Relaxed structures from a DFT study of these cases:
- a 2-atom Ti cluster on bare NiSi(010), in the setting Pnma, whose b is the shortest axis
- a single Ti adatom on bare NiSi(010), in the setting Pnma, whose b is the shortest axis
- a 3-atom Ti cluster on bare NiSi(010), in the setting Pnma, whose b is the shortest axis

They can include metastable forms and reference structures, such as a clean host or a free molecule. Learned potentials proposed many of the starting structures, and made any amorphous part.

A slab (Ni40Si40Ti, net moment 1.1 μB), relaxed in r2SCAN+rVV10 with the first 32 atoms held:
81
Lattice="10.1792 0 0 0 11.0949 0 0 0 25.1" pbc="T T F"
Si 4.181 0.468 2
Si 9.271 0.468 2
Si 1.636 2.305 2
Si 6.726 2.305 2
Ni 5.048 3.819 2
Ni 10.138 3.819 2
Ni 2.504 4.502 2
Ni 7.593 4.502 2
Si 4.181 6.016 2
Si 9.271 6.016 2
Si 1.636 7.853 2
Si 6.726 7.853 2
Ni 5.048 9.367 2
Ni 10.138 9.367 2
Ni 2.504 10.049 2
Ni 7.593 10.049 2
Ni 2.586 1.046 3.674
Ni 7.676 1.046 3.674
Ni 0.041 1.728 3.674
Ni 5.131 1.728 3.674
Si 3.453 3.242 3.674
Si 8.543 3.242 3.674
Si 0.908 5.079 3.674
Si 5.998 5.079 3.674
Ni 2.586 6.593 3.674
Ni 7.676 6.593 3.674
Ni 0.041 7.276 3.674
Ni 5.131 7.276 3.674
Si 3.453 8.79 3.674
Si 8.543 8.79 3.674
Si 0.908 10.627 3.674
Si 5.998 10.627 3.674
Si 4.181 0.319 5.214
Si 9.273 0.311 5.2
Si 1.643 2.471 5.213
Si 6.716 2.465 5.195
Ni 7.56 9.958 5.344
Ni 5.007 3.915 5.355
Ni 10.106 3.922 5.354
Ni 2.478 4.595 5.391
Ni 7.568 4.589 5.351
Si 4.165 6.121 5.449
Si 9.248 6.118 5.429
Si 1.615 7.741 5.436
Si 6.706 7.767 5.403
Ni 5.026 9.276 5.375
Ni 10.124 9.28 5.378
Ni 2.48 9.947 5.369
Ni 7.674 1.06 6.616
Ni 0.045 1.718 6.642
Ni 2.594 1.075 6.668
Ni 5.132 1.716 6.669
Si 8.52 3.165 6.891
Si 0.892 10.712 6.919
Si 5.981 10.697 6.918
Si 3.461 3.202 6.959
Si 0.844 5.036 7.206
Si 6.003 4.986 7.151
Ni 7.634 6.647 7.174
Si 3.508 8.83 7.177
Si 8.519 8.854 7.151
Ni 2.529 6.621 7.255
Ni 5.128 7.232 7.26
Ni 10.15 7.224 7.268
Ni 10.059 3.413 8.539
Ni 2.482 10.437 8.504
Ni 7.558 10.513 8.528
Si 9.381 0.838 8.587
Si 4.245 0.869 8.616
Si 6.813 1.869 8.591
Si 1.703 1.966 8.587
Ni 5.044 3.401 8.585
Ni 7.531 4.062 8.648
Ni 2.401 4.19 8.587
Si 1.58 8.273 8.618
Ni 4.992 9.739 8.611
Ni 10.052 9.695 8.563
Si 9.114 5.639 8.819
Si 4.074 5.664 8.816
Si 6.761 8.338 8.797
Ti 6.41 6.009 9.565

A slab (Ni40Si40Ti), relaxed in r2SCAN+rVV10 with the first 32 atoms held:
81
Lattice="10.1792 0 0 0 11.0949 0 0 0 25.1" pbc="T T F"
Si 4.181 0.468 2
Si 9.271 0.468 2
Si 1.636 2.305 2
Si 6.726 2.305 2
Ni 5.048 3.819 2
Ni 10.138 3.819 2
Ni 2.504 4.502 2
Ni 7.593 4.502 2
Si 4.181 6.016 2
Si 9.271 6.016 2
Si 1.636 7.853 2
Si 6.726 7.853 2
Ni 5.048 9.367 2
Ni 10.138 9.367 2
Ni 2.504 10.049 2
Ni 7.593 10.049 2
Ni 2.586 1.046 3.674
Ni 7.676 1.046 3.674
Ni 0.041 1.728 3.674
Ni 5.131 1.728 3.674
Si 3.453 3.242 3.674
Si 8.543 3.242 3.674
Si 0.908 5.079 3.674
Si 5.998 5.079 3.674
Ni 2.586 6.593 3.674
Ni 7.676 6.593 3.674
Ni 0.041 7.276 3.674
Ni 5.131 7.276 3.674
Si 3.453 8.79 3.674
Si 8.543 8.79 3.674
Si 0.908 10.627 3.674
Si 5.998 10.627 3.674
Si 4.183 5.895 5.247
Si 1.647 7.983 5.233
Si 9.235 5.928 5.254
Si 6.738 7.948 5.258
Ni 5.029 9.417 5.345
Ni 10.123 9.448 5.335
Ni 7.579 10.125 5.315
Si 4.176 0.529 5.429
Si 9.252 0.554 5.407
Si 1.598 2.198 5.436
Si 6.717 2.24 5.393
Ni 5.037 3.746 5.375
Ni 10.115 3.763 5.365
Ni 2.486 4.403 5.385
Ni 7.569 4.456 5.354
Ni 2.481 10.116 5.385
Ni 2.581 6.605 6.734
Ni 0.057 7.271 6.712
Ni 5.136 7.253 6.761
Si 0.869 5.149 6.928
Si 6.013 5.14 6.946
Ni 7.698 6.699 6.874
Si 8.572 8.806 6.88
Si 3.469 8.75 6.963
Ni 7.644 1.095 7.13
Si 3.502 3.202 7.143
Si 8.515 3.279 7.133
Si 6.12 10.436 7.115
Ni 2.526 1.023 7.231
Ni 5.144 1.637 7.224
Ni 10.15 1.641 7.223
Si 0.798 10.553 7.212
Ni 2.463 4.733 8.474
Si 1.559 2.619 8.608
Ni 4.996 4.08 8.581
Ni 10.058 4.076 8.558
Ni 7.545 4.863 8.584
Si 4.132 6.263 8.608
Si 9.391 6.316 8.636
Si 1.756 7.593 8.621
Ni 10.057 8.916 8.607
Ni 5.059 9.051 8.596
Ni 2.409 9.791 8.565
Si 4.113 0.132 8.765
Si 6.763 2.666 8.777
Si 6.459 7.076 8.848
Ni 7.527 9.109 8.789
Si 8.97 11.003 8.79
Ti 6.509 0.25 9.451

A slab (Ni40Si40Ti), relaxed in RPBE with the first 32 atoms held:
81
Lattice="10.1792 0 0 0 11.0949 0 0 0 25.1" pbc="T T F"
Si 4.181 0.468 2
Si 9.271 0.468 2
Si 1.636 2.305 2
Si 6.726 2.305 2
Ni 5.048 3.819 2
Ni 10.138 3.819 2
Ni 2.504 4.502 2
Ni 7.593 4.502 2
Si 4.181 6.016 2
Si 9.271 6.016 2
Si 1.636 7.853 2
Si 6.726 7.853 2
Ni 5.048 9.367 2
Ni 10.138 9.367 2
Ni 2.504 10.049 2
Ni 7.593 10.049 2
Ni 2.586 1.046 3.674
Ni 7.676 1.046 3.674
Ni 0.041 1.728 3.674
Ni 5.131 1.728 3.674
Si 3.453 3.242 3.674
Si 8.543 3.242 3.674
Si 0.908 5.079 3.674
Si 5.998 5.079 3.674
Ni 2.586 6.593 3.674
Ni 7.676 6.593 3.674
Ni 0.041 7.276 3.674
Ni 5.131 7.276 3.674
Si 3.453 8.79 3.674
Si 8.543 8.79 3.674
Si 0.908 10.627 3.674
Si 5.998 10.627 3.674
Si 4.188 0.363 5.308
Si 9.283 0.357 5.294
Si 1.657 2.425 5.304
Si 6.723 2.421 5.291
Ni 5.009 3.926 5.431
Ni 10.11 3.922 5.412
Ni 7.559 4.6 5.42
Ni 5.019 9.266 5.445
Ni 10.116 9.271 5.433
Ni 2.476 9.949 5.421
Ni 7.561 9.955 5.412
Ni 2.473 4.603 5.458
Si 4.175 6.166 5.541
Si 9.259 6.157 5.52
Si 1.627 7.707 5.523
Si 6.719 7.727 5.49
Ni 7.697 1.065 6.809
Ni 0.073 1.709 6.83
Ni 2.611 1.072 6.858
Ni 5.148 1.714 6.856
Si 8.546 3.208 7.02
Si 3.465 3.246 7.103
Si 0.904 10.646 7.068
Si 5.99 10.65 7.063
Si 0.84 4.986 7.333
Si 5.998 4.951 7.305
Ni 7.648 6.649 7.327
Si 3.486 8.901 7.308
Si 8.537 8.913 7.285
Ni 2.532 6.625 7.408
Ni 5.127 7.249 7.423
Ni 10.164 7.225 7.429
Si 9.426 0.859 8.847
Ni 5.023 3.389 8.847
Ni 10.051 3.39 8.794
Ni 2.39 4.168 8.817
Ni 4.983 9.749 8.835
Ni 10.054 9.698 8.812
Ni 2.457 10.478 8.79
Ni 7.552 10.548 8.789
Si 4.274 0.898 8.876
Si 1.734 1.923 8.854
Si 6.837 1.851 8.85
Ni 7.543 4.048 8.855
Si 1.615 8.255 8.859
Si 4.053 5.699 9.018
Si 9.139 5.671 9.037
Si 6.799 8.345 8.983
Ti 6.401 6.016 9.74

A slab (Ni40Si40Ti2, net moment 1.8 μB), relaxed in r2SCAN+rVV10 with the first 32 atoms held:
82
Lattice="10.1792 0 0 0 11.0949 0 0 0 25.1" pbc="T T F"
Si 4.181 0.468 2
Si 9.271 0.468 2
Si 1.636 2.305 2
Si 6.726 2.305 2
Ni 5.048 3.819 2
Ni 10.138 3.819 2
Ni 2.504 4.502 2
Ni 7.593 4.502 2
Si 4.181 6.016 2
Si 9.271 6.016 2
Si 1.636 7.853 2
Si 6.726 7.853 2
Ni 5.048 9.367 2
Ni 10.138 9.367 2
Ni 2.504 10.049 2
Ni 7.593 10.049 2
Ni 2.586 1.046 3.674
Ni 7.676 1.046 3.674
Ni 0.041 1.728 3.674
Ni 5.131 1.728 3.674
Si 3.453 3.242 3.674
Si 8.543 3.242 3.674
Si 0.908 5.079 3.674
Si 5.998 5.079 3.674
Ni 2.586 6.593 3.674
Ni 7.676 6.593 3.674
Ni 0.041 7.276 3.674
Ni 5.131 7.276 3.674
Si 3.453 8.79 3.674
Si 8.543 8.79 3.674
Si 0.908 10.627 3.674
Si 5.998 10.627 3.674
Si 9.273 5.87 5.222
Si 1.641 7.978 5.234
Si 6.685 7.969 5.248
Ni 5.036 3.749 5.298
Ni 2.484 4.457 5.341
Si 4.187 5.931 5.251
Si 4.161 0.563 5.409
Si 6.697 2.195 5.439
Si 1.638 2.26 5.403
Ni 10.106 3.735 5.397
Ni 7.575 4.397 5.35
Ni 5.02 9.436 5.37
Ni 10.124 9.467 5.388
Ni 2.493 10.134 5.353
Ni 7.567 10.115 5.38
Si 9.25 0.568 5.46
Ni 7.671 6.598 6.669
Ni 0.037 7.258 6.697
Ni 2.604 6.637 6.751
Si 0.92 5.144 6.92
Si 5.996 5.063 6.864
Ni 5.147 7.172 6.877
Si 3.456 8.744 6.906
Si 8.539 8.738 6.95
Si 3.594 3.485 7.137
Ni 2.581 1.205 7.182
Ni 5.087 1.662 7.178
Si 8.446 3.278 7.24
Si 1.109 10.48 7.191
Si 5.935 10.615 7.187
Ni 7.623 1.097 7.264
Ni 0.01 1.728 7.266
Ni 9.988 4.245 8.579
Ni 2.447 4.929 8.631
Ni 7.483 4.928 8.564
Si 9.173 6.461 8.628
Si 6.831 7.571 8.599
Ni 5.014 9.021 8.572
Ni 10.161 9.006 8.562
Ni 7.518 9.8 8.562
Si 9.221 0.137 8.746
Si 1.373 7.128 8.741
Si 1.501 2.797 8.767
Si 6.347 2.916 8.766
Ni 4.916 4.852 8.772
Si 3.942 11.072 8.831
Si 3.826 6.938 8.881
Ni 2.541 9.116 8.909
Ti 3.873 2.498 9.43
Ti 1.459 0.361 9.48

A slab (Ni40Si40Ti2, net moment 2.8 μB), relaxed in r2SCAN+rVV10 with the first 32 atoms held:
82
Lattice="10.1792 0 0 0 11.0949 0 0 0 25.1" pbc="T T F"
Si 4.181 0.468 2
Si 9.271 0.468 2
Si 1.636 2.305 2
Si 6.726 2.305 2
Ni 5.048 3.819 2
Ni 10.138 3.819 2
Ni 2.504 4.502 2
Ni 7.593 4.502 2
Si 4.181 6.016 2
Si 9.271 6.016 2
Si 1.636 7.853 2
Si 6.726 7.853 2
Ni 5.048 9.367 2
Ni 10.138 9.367 2
Ni 2.504 10.049 2
Ni 7.593 10.049 2
Ni 2.586 1.046 3.674
Ni 7.676 1.046 3.674
Ni 0.041 1.728 3.674
Ni 5.131 1.728 3.674
Si 3.453 3.242 3.674
Si 8.543 3.242 3.674
Si 0.908 5.079 3.674
Si 5.998 5.079 3.674
Ni 2.586 6.593 3.674
Ni 7.676 6.593 3.674
Ni 0.041 7.276 3.674
Ni 5.131 7.276 3.674
Si 3.453 8.79 3.674
Si 8.543 8.79 3.674
Si 0.908 10.627 3.674
Si 5.998 10.627 3.674
Si 9.267 5.847 5.208
Si 4.176 5.862 5.187
Si 1.631 8.005 5.203
Si 6.724 8.025 5.202
Ni 5.035 3.741 5.325
Ni 2.468 4.415 5.341
Si 4.157 0.556 5.404
Si 1.629 2.225 5.415
Si 6.7 2.185 5.447
Ni 10.108 3.719 5.399
Ni 7.563 4.386 5.363
Ni 5.008 9.467 5.357
Ni 10.111 9.472 5.372
Ni 2.477 10.143 5.362
Ni 7.57 10.144 5.39
Si 9.256 0.571 5.456
Ni 2.598 6.607 6.639
Ni 7.668 6.614 6.633
Ni 0.042 7.25 6.65
Ni 5.132 7.252 6.619
Si 0.912 5.148 6.915
Si 5.963 5.148 6.884
Si 3.42 8.712 6.897
Si 8.545 8.733 6.936
Si 3.536 3.388 7.127
Ni 2.584 1.16 7.193
Ni 5.091 1.658 7.172
Si 8.477 3.252 7.207
Si 1.065 10.462 7.207
Si 5.917 10.574 7.21
Ni 7.601 1.076 7.305
Ni 0.005 1.688 7.275
Ni 7.51 4.902 8.508
Ni 4.984 8.885 8.537
Ni 9.997 4.22 8.559
Ni 2.492 4.939 8.562
Si 9.251 6.433 8.583
Si 4.186 6.561 8.622
Si 6.828 7.509 8.569
Ni 10.136 8.926 8.562
Ni 7.499 9.737 8.563
Si 1.511 2.801 8.735
Ni 4.987 4.371 8.703
Si 1.565 7.199 8.658
Si 9.206 0.078 8.766
Si 6.536 2.724 8.786
Ni 2.455 9.3 8.805
Si 3.99 10.981 8.886
Ti 1.433 0.403 9.522
Ti 3.808 2.302 9.493

A slab (Ni40Si40Ti2, net moment 1.8 μB), relaxed in r2SCAN+rVV10 with the first 32 atoms held:
82
Lattice="10.1792 0 0 0 11.0949 0 0 0 25.1" pbc="T T F"
Si 4.181 0.468 2
Si 9.271 0.468 2
Si 1.636 2.305 2
Si 6.726 2.305 2
Ni 5.048 3.819 2
Ni 10.138 3.819 2
Ni 2.504 4.502 2
Ni 7.593 4.502 2
Si 4.181 6.016 2
Si 9.271 6.016 2
Si 1.636 7.853 2
Si 6.726 7.853 2
Ni 5.048 9.367 2
Ni 10.138 9.367 2
Ni 2.504 10.049 2
Ni 7.593 10.049 2
Ni 2.586 1.046 3.674
Ni 7.676 1.046 3.674
Ni 0.041 1.728 3.674
Ni 5.131 1.728 3.674
Si 3.453 3.242 3.674
Si 8.543 3.242 3.674
Si 0.908 5.079 3.674
Si 5.998 5.079 3.674
Ni 2.586 6.593 3.674
Ni 7.676 6.593 3.674
Ni 0.041 7.276 3.674
Ni 5.131 7.276 3.674
Si 3.453 8.79 3.674
Si 8.543 8.79 3.674
Si 0.908 10.627 3.674
Si 5.998 10.627 3.674
Si 9.274 0.346 5.24
Si 6.724 2.448 5.227
Si 4.137 0.359 5.255
Si 1.643 2.384 5.258
Ni 10.123 3.862 5.345
Ni 2.493 4.57 5.299
Ni 5.031 3.926 5.354
Ni 7.562 4.582 5.398
Si 4.149 6.131 5.441
Si 9.271 6.06 5.401
Si 1.614 7.753 5.413
Ni 5.023 9.306 5.371
Ni 10.13 9.284 5.356
Ni 7.582 9.948 5.392
Ni 2.477 9.981 5.369
Si 6.703 7.754 5.457
Ni 7.665 1.062 6.706
Ni 5.125 1.72 6.685
Ni 0.059 1.681 6.756
Ni 2.607 1.154 6.897
Si 8.554 3.177 6.924
Si 3.453 3.263 6.867
Si 0.924 10.671 6.91
Si 5.995 10.667 6.951
Si 1.075 4.822 7.148
Si 5.89 5.056 7.239
Ni 2.547 6.67 7.187
Ni 0.043 7.096 7.187
Ni 5.088 7.238 7.246
Si 3.396 8.81 7.188
Si 8.752 8.92 7.193
Ni 7.646 6.598 7.265
Si 4.304 0.732 8.608
Si 6.635 1.888 8.632
Ni 4.935 3.408 8.563
Ni 10.079 3.389 8.633
Ni 7.438 4.094 8.571
Ni 4.979 9.61 8.567
Ni 2.472 10.394 8.586
Ni 7.627 10.386 8.552
Si 9 1.175 8.735
Ni 2.364 3.451 8.772
Si 3.773 5.388 8.78
Si 9.134 5.521 8.76
Si 6.675 8.174 8.754
Si 1.403 8.337 8.834
Si 1.267 1.371 8.889
Ni 10.176 10.284 8.904
Ti 1.314 5.825 9.444
Ti 9.094 7.949 9.489

A slab (Ni40Si40Ti2, net moment 2.9 μB), relaxed in r2SCAN+rVV10 with the first 32 atoms held:
82
Lattice="10.1792 0 0 0 11.0949 0 0 0 25.1" pbc="T T F"
Si 4.181 0.468 2
Si 9.271 0.468 2
Si 1.636 2.305 2
Si 6.726 2.305 2
Ni 5.048 3.819 2
Ni 10.138 3.819 2
Ni 2.504 4.502 2
Ni 7.593 4.502 2
Si 4.181 6.016 2
Si 9.271 6.016 2
Si 1.636 7.853 2
Si 6.726 7.853 2
Ni 5.048 9.367 2
Ni 10.138 9.367 2
Ni 2.504 10.049 2
Ni 7.593 10.049 2
Ni 2.586 1.046 3.674
Ni 7.676 1.046 3.674
Ni 0.041 1.728 3.674
Ni 5.131 1.728 3.674
Si 3.453 3.242 3.674
Si 8.543 3.242 3.674
Si 0.908 5.079 3.674
Si 5.998 5.079 3.674
Ni 2.586 6.593 3.674
Ni 7.676 6.593 3.674
Ni 0.041 7.276 3.674
Ni 5.131 7.276 3.674
Si 3.453 8.79 3.674
Si 8.543 8.79 3.674
Si 0.908 10.627 3.674
Si 5.998 10.627 3.674
Si 4.174 0.31 5.199
Si 9.272 0.287 5.2
Si 1.635 2.476 5.207
Si 6.72 2.47 5.183
Ni 7.58 4.588 5.338
Ni 5.007 3.921 5.351
Ni 10.109 3.936 5.362
Ni 2.473 4.606 5.402
Si 4.167 6.116 5.425
Si 6.699 7.75 5.419
Ni 5.021 9.271 5.367
Ni 10.113 9.263 5.394
Ni 2.471 9.942 5.367
Ni 7.553 9.939 5.365
Si 9.245 6.142 5.451
Si 1.62 7.741 5.459
Ni 2.586 1.067 6.645
Ni 7.676 1.063 6.603
Ni 0.04 1.7 6.628
Ni 5.136 1.724 6.624
Si 3.447 3.174 6.929
Si 8.521 3.166 6.883
Si 0.913 10.674 6.946
Si 5.964 10.714 6.893
Si 6.037 4.959 7.139
Si 0.856 5.055 7.212
Ni 7.632 6.644 7.21
Ni 5.125 7.184 7.223
Si 8.472 8.836 7.215
Si 3.521 8.905 7.194
Ni 2.554 6.637 7.286
Ni 10.149 7.24 7.318
Ni 10.062 3.404 8.519
Ni 7.526 10.523 8.528
Si 9.36 0.828 8.57
Si 4.185 1.032 8.623
Si 1.634 1.864 8.594
Si 6.826 1.865 8.588
Ni 5.043 3.362 8.565
Ni 2.36 4.086 8.586
Ni 10.039 9.688 8.581
Ni 2.492 10.498 8.576
Ni 7.548 4.063 8.651
Ni 4.979 9.979 8.727
Si 4.054 5.501 8.768
Si 9.139 5.631 8.812
Si 1.551 8.231 8.819
Si 6.591 8.407 8.921
Ti 6.341 6.026 9.555
Ti 3.953 7.885 9.56

A slab (Ni40Si40Ti2), relaxed in RPBE with the first 32 atoms held:
82
Lattice="10.1792 0 0 0 11.0949 0 0 0 25.1" pbc="T T F"
Si 4.181 0.468 2
Si 9.271 0.468 2
Si 1.636 2.305 2
Si 6.726 2.305 2
Ni 5.048 3.819 2
Ni 10.138 3.819 2
Ni 2.504 4.502 2
Ni 7.593 4.502 2
Si 4.181 6.016 2
Si 9.271 6.016 2
Si 1.636 7.853 2
Si 6.726 7.853 2
Ni 5.048 9.367 2
Ni 10.138 9.367 2
Ni 2.504 10.049 2
Ni 7.593 10.049 2
Ni 2.586 1.046 3.674
Ni 7.676 1.046 3.674
Ni 0.041 1.728 3.674
Ni 5.131 1.728 3.674
Si 3.453 3.242 3.674
Si 8.543 3.242 3.674
Si 0.908 5.079 3.674
Si 5.998 5.079 3.674
Ni 2.586 6.593 3.674
Ni 7.676 6.593 3.674
Ni 0.041 7.276 3.674
Ni 5.131 7.276 3.674
Si 3.453 8.79 3.674
Si 8.543 8.79 3.674
Si 0.908 10.627 3.674
Si 5.998 10.627 3.674
Si 4.146 0.399 5.345
Si 9.277 0.402 5.341
Si 6.737 2.402 5.323
Si 1.637 2.336 5.353
Ni 5.036 3.93 5.418
Ni 10.118 3.864 5.41
Ni 2.485 4.579 5.372
Ni 5.017 9.29 5.446
Ni 10.12 9.277 5.433
Ni 2.48 9.972 5.427
Ni 7.561 4.599 5.459
Si 9.283 6.107 5.49
Si 4.161 6.169 5.529
Si 1.618 7.713 5.494
Si 6.715 7.714 5.541
Ni 7.576 9.952 5.452
Ni 7.682 1.072 6.908
Ni 5.143 1.718 6.865
Ni 0.071 1.671 6.97
Si 3.47 3.309 7.006
Si 0.941 10.625 7.041
Ni 2.619 1.157 7.058
Si 8.565 3.23 7.059
Si 6.001 10.625 7.098
Si 1.038 4.799 7.258
Ni 2.538 6.671 7.341
Ni 0.032 7.117 7.348
Si 3.412 8.855 7.312
Si 8.706 8.984 7.313
Si 5.94 4.974 7.374
Ni 7.657 6.606 7.415
Ni 5.082 7.194 7.447
Ni 4.937 3.394 8.814
Ni 7.458 4.01 8.834
Ni 4.967 9.631 8.806
Ni 2.474 10.397 8.823
Ni 7.597 10.419 8.837
Si 4.274 0.785 8.856
Si 6.602 1.787 8.91
Ni 10.08 3.412 8.88
Si 8.999 1.243 9.018
Ni 2.401 3.471 8.979
Si 3.871 5.488 8.964
Si 9.123 5.547 9.008
Si 6.66 8.147 8.984
Si 1.417 8.327 9.03
Si 1.31 1.396 9.141
Ni 10.175 10.329 9.105
Ti 1.373 5.79 9.591
Ti 9.088 8.016 9.642

A slab (Ni40Si40Ti3, net moment 1.6 μB), relaxed in r2SCAN+rVV10 with the first 32 atoms held:
83
Lattice="10.1792 0 0 0 11.0949 0 0 0 25.1" pbc="T T F"
Si 4.181 0.468 2
Si 9.271 0.468 2
Si 1.636 2.305 2
Si 6.726 2.305 2
Ni 5.048 3.819 2
Ni 10.138 3.819 2
Ni 2.504 4.502 2
Ni 7.593 4.502 2
Si 4.181 6.016 2
Si 9.271 6.016 2
Si 1.636 7.853 2
Si 6.726 7.853 2
Ni 5.048 9.367 2
Ni 10.138 9.367 2
Ni 2.504 10.049 2
Ni 7.593 10.049 2
Ni 2.586 1.046 3.674
Ni 7.676 1.046 3.674
Ni 0.041 1.728 3.674
Ni 5.131 1.728 3.674
Si 3.453 3.242 3.674
Si 8.543 3.242 3.674
Si 0.908 5.079 3.674
Si 5.998 5.079 3.674
Ni 2.586 6.593 3.674
Ni 7.676 6.593 3.674
Ni 0.041 7.276 3.674
Ni 5.131 7.276 3.674
Si 3.453 8.79 3.674
Si 8.543 8.79 3.674
Si 0.908 10.627 3.674
Si 5.998 10.627 3.674
Si 4.159 0.426 5.303
Si 9.269 0.445 5.3
Si 1.61 2.331 5.314
Si 6.771 2.353 5.294
Ni 5.045 3.817 5.341
Ni 7.6 4.54 5.313
Si 6.734 7.847 5.349
Ni 7.598 10.035 5.33
Ni 10.127 3.869 5.351
Ni 2.492 4.524 5.388
Si 4.162 6.035 5.354
Si 9.264 6.078 5.398
Si 1.558 7.765 5.406
Ni 5.032 9.343 5.377
Ni 10.085 9.336 5.389
Ni 2.449 10.019 5.365
Ni 7.766 1.156 6.907
Ni 0.022 1.74 6.929
Ni 5.231 1.655 6.875
Si 3.482 3.107 6.913
Si 3.325 8.639 6.93
Ni 2.488 1.054 6.976
Si 8.514 3.31 7.023
Si 6.028 5.102 6.96
Ni 5.162 7.257 7.02
Si 0.809 10.657 6.988
Si 0.896 5.023 7.098
Ni 7.688 6.647 7.077
Ni 2.568 6.524 7.205
Ni 10.164 7.248 7.19
Si 8.382 8.831 7.195
Si 6.373 10.529 7.176
Ni 4.21 10.571 7.475
Ni 5.082 3.671 8.437
Ni 10.094 3.693 8.582
Ni 2.472 4.132 8.579
Ni 10.044 9.451 8.565
Si 6.819 2.303 8.744
Ni 7.49 4.572 8.651
Si 4.134 5.642 8.724
Si 9.341 5.819 8.75
Ni 6.586 8.837 8.708
Si 9.52 0.581 8.834
Si 1.57 8.011 8.81
Si 1.463 2.006 8.93
Ti 4.031 1.57 9.112
Si 6.366 6.604 9.091
Ni 7.298 0.161 9.184
Ti 2.356 10.472 9.168
Ti 4.123 8.074 9.258
Si 5.135 10.394 9.654

A slab (Ni40Si40Ti3, net moment 0.9 μB), relaxed in RPBE with the first 32 atoms held:
83
Lattice="10.1792 0 0 0 11.0949 0 0 0 25.1" pbc="T T F"
Si 4.181 0.468 2
Si 9.271 0.468 2
Si 1.636 2.305 2
Si 6.726 2.305 2
Ni 5.048 3.819 2
Ni 10.138 3.819 2
Ni 2.504 4.502 2
Ni 7.593 4.502 2
Si 4.181 6.016 2
Si 9.271 6.016 2
Si 1.636 7.853 2
Si 6.726 7.853 2
Ni 5.048 9.367 2
Ni 10.138 9.367 2
Ni 2.504 10.049 2
Ni 7.593 10.049 2
Ni 2.586 1.046 3.674
Ni 7.676 1.046 3.674
Ni 0.041 1.728 3.674
Ni 5.131 1.728 3.674
Si 3.453 3.242 3.674
Si 8.543 3.242 3.674
Si 0.908 5.079 3.674
Si 5.998 5.079 3.674
Ni 2.586 6.593 3.674
Ni 7.676 6.593 3.674
Ni 0.041 7.276 3.674
Ni 5.131 7.276 3.674
Si 3.453 8.79 3.674
Si 8.543 8.79 3.674
Si 0.908 10.627 3.674
Si 5.998 10.627 3.674
Si 4.163 0.468 5.409
Si 9.281 0.487 5.383
Si 1.627 2.288 5.403
Si 6.777 2.312 5.377
Ni 5.043 3.818 5.403
Ni 10.126 3.859 5.4
Ni 7.59 4.536 5.374
Si 4.168 6.068 5.437
Si 6.729 7.81 5.431
Ni 10.086 9.333 5.434
Ni 2.443 10.013 5.431
Ni 7.592 10.04 5.387
Ni 2.489 4.522 5.453
Si 9.266 6.1 5.467
Si 1.568 7.726 5.476
Ni 5.015 9.353 5.454
Ni 7.794 1.174 7.069
Ni 5.256 1.656 7.051
Ni 0.045 1.751 7.078
Si 3.494 3.143 7.057
Si 6.043 5.066 7.099
Si 3.268 8.647 7.087
Si 0.788 10.603 7.136
Ni 2.499 1.047 7.152
Si 8.536 3.375 7.154
Si 0.862 4.946 7.233
Ni 7.707 6.645 7.222
Ni 5.158 7.264 7.167
Ni 2.552 6.498 7.348
Ni 0.001 7.247 7.295
Si 8.403 8.851 7.278
Si 6.407 10.513 7.299
Ni 4.244 10.541 7.688
Ni 5.096 3.684 8.67
Ni 2.457 4.098 8.805
Ni 9.98 9.446 8.809
Ni 10.064 3.675 8.852
Ni 7.538 4.601 8.881
Si 4.112 5.652 8.925
Ni 6.604 8.861 8.896
Si 9.515 0.623 9.042
Si 6.881 2.338 8.972
Si 9.437 5.887 9.021
Si 1.531 7.967 9.035
Si 1.466 1.972 9.182
Ti 4.055 1.567 9.334
Si 6.373 6.608 9.285
Ni 7.271 0.175 9.414
Ti 2.304 10.459 9.368
Ti 4.116 8.071 9.454
Si 5.09 10.386 9.946
